Relaxed structures from a DFT study of CH3NC adsorbed on Mo(110)

They can include metastable forms and reference structures, such as a clean host or a free molecule. Learned potentials proposed many of the starting structures, and made any amorphous part.

A slab (C2H3Mo64N), relaxed in rev-vdW-DF2 with the first 32 atoms held:
70
Lattice="10.9074 0 0 -3.6358 10.2836 0 0 0 22.5" pbc="T T F"
Mo 0 0 6
Mo 2.727 0 6
Mo 5.454 0 6
Mo 8.181 0 6
Mo -0.909 2.571 6
Mo 1.818 2.571 6
Mo 4.545 2.571 6
Mo 7.272 2.571 6
Mo -1.818 5.142 6
Mo 0.909 5.142 6
Mo 3.636 5.142 6
Mo 6.363 5.142 6
Mo -2.727 7.713 6
Mo 0 7.713 6
Mo 2.727 7.713 6
Mo 5.454 7.713 6
Mo 0.909 1.285 8.226
Mo 3.636 1.285 8.226
Mo 6.363 1.285 8.226
Mo 9.089 1.285 8.226
Mo 0 3.856 8.226
Mo 2.727 3.856 8.226
Mo 5.454 3.856 8.226
Mo 8.181 3.856 8.226
Mo -0.909 6.427 8.226
Mo 1.818 6.427 8.226
Mo 4.545 6.427 8.226
Mo 7.272 6.427 8.226
Mo -1.818 8.998 8.226
Mo 0.909 8.998 8.226
Mo 3.636 8.998 8.226
Mo 6.363 8.998 8.226
Mo 9.986 2.534 10.418
Mo 2.743 7.715 10.45
Mo 2.722 0.006 10.451
Mo 5.45 0.003 10.472
Mo 1.811 2.572 10.468
Mo 4.538 2.578 10.464
Mo 7.265 2.572 10.468
Mo 0.905 5.146 10.465
Mo 3.631 5.146 10.466
Mo 6.364 5.145 10.46
Mo 9.095 5.119 10.464
Mo -2.72 7.709 10.465
Mo 0.005 7.708 10.491
Mo 5.456 7.711 10.461
Mo -3.633 10.277 10.453
Mo 4.541 10.279 10.465
Mo 0.923 1.279 12.606
Mo 3.635 1.306 12.613
Mo 6.374 1.289 12.597
Mo 9.099 1.293 12.584
Mo -0.002 3.84 12.648
Mo 2.779 3.84 12.627
Mo 5.443 3.873 12.61
Mo 8.168 3.865 12.593
Mo 4.523 6.436 12.607
Mo 7.313 6.437 12.61
Mo 0.901 9.044 12.574
Mo 3.651 9 12.605
Mo 6.36 9 12.599
Mo -1.844 9.065 12.619
Mo 1.872 6.415 12.675
Mo -0.956 6.538 12.692
C 0.435 5.228 13.98
N 0.5 6.502 14.374
C 0.514 6.999 15.749
H 0.496 8.097 15.726
H -0.369 6.627 16.29
H 1.429 6.656 16.256

A slab (C2H3Mo64N), relaxed in rev-vdW-DF2 with the first 32 atoms held:
70
Lattice="10.9074 0 0 -3.6358 10.2836 0 0 0 22.5" pbc="T T F"
Mo 0 0 6
Mo 2.727 0 6
Mo 5.454 0 6
Mo 8.181 0 6
Mo -0.909 2.571 6
Mo 1.818 2.571 6
Mo 4.545 2.571 6
Mo 7.272 2.571 6
Mo -1.818 5.142 6
Mo 0.909 5.142 6
Mo 3.636 5.142 6
Mo 6.363 5.142 6
Mo -2.727 7.713 6
Mo 0 7.713 6
Mo 2.727 7.713 6
Mo 5.454 7.713 6
Mo 0.909 1.285 8.226
Mo 3.636 1.285 8.226
Mo 6.363 1.285 8.226
Mo 9.089 1.285 8.226
Mo 0 3.856 8.226
Mo 2.727 3.856 8.226
Mo 5.454 3.856 8.226
Mo 8.181 3.856 8.226
Mo -0.909 6.427 8.226
Mo 1.818 6.427 8.226
Mo 4.545 6.427 8.226
Mo 7.272 6.427 8.226
Mo -1.818 8.998 8.226
Mo 0.909 8.998 8.226
Mo 3.636 8.998 8.226
Mo 6.363 8.998 8.226
Mo 0.02 0.021 10.441
Mo 3.623 5.116 10.441
Mo 8.188 0.001 10.476
Mo 1.818 2.571 10.468
Mo 4.548 2.566 10.462
Mo 7.271 2.574 10.453
Mo 9.996 2.573 10.465
Mo 0.906 5.144 10.465
Mo 6.356 5.146 10.477
Mo 9.085 5.145 10.455
Mo -0.003 7.713 10.453
Mo 2.729 7.706 10.476
Mo 5.452 7.714 10.465
Mo 8.175 7.717 10.477
Mo -0.903 10.282 10.462
Mo 1.821 10.282 10.46
Mo 0.908 1.282 12.596
Mo 3.627 1.292 12.601
Mo 6.364 1.295 12.619
Mo 9.086 1.307 12.591
Mo 5.464 3.806 12.597
Mo 0 3.857 12.596
Mo 2.73 3.859 12.596
Mo 8.164 3.875 12.61
Mo -0.931 6.437 12.61
Mo 1.797 6.424 12.591
Mo 4.512 6.389 12.619
Mo -1.766 9.007 12.598
Mo 0.901 8.995 12.619
Mo 6.389 9.043 12.617
Mo 7.303 6.406 12.662
Mo 3.553 9.057 12.718
C 4.91 8.099 13.873
N 6.003 7.328 14.19
C 6.345 7.091 15.613
H 7.236 6.451 15.667
H 5.501 6.594 16.113
H 6.552 8.053 16.103
